Relaxed point defects in Rh2BeSi (P4/mmm)

Each is one defect in a periodic cell, named by the atoms that it adds and removes. Nearby atoms may have rearranged, and its site needn't be the most stable one. Unless it was free, the lattice is the bulk crystal's, which may come from another functional.

One interstitial H atom (Be4HRh8Si4), relaxed in r2SCAN with the lattice free:
17
Lattice="5.9987 0 0 0 5.6316 0 -2.9994 -2.8158 5.5872" pbc="T T T"
H 1.502 2.76 0.008
Be 3.2 2.765 0.008
Be 5.803 2.765 0.008
Be 3.019 5.58 0.008
Be 5.984 5.58 0.008
Rh 4.502 1.346 1.427
Rh 1.502 1.363 1.4
Rh 1.502 4.167 1.4
Rh 4.502 4.182 1.427
Si 0.023 -0.051 2.797
Si 2.982 -0.051 2.797
Si -0.018 2.765 2.805
Si 3.023 2.765 2.805
Rh -1.497 -1.452 4.203
Rh 1.502 -1.47 4.176
Rh -1.497 1.352 4.203
Rh 1.502 1.366 4.176
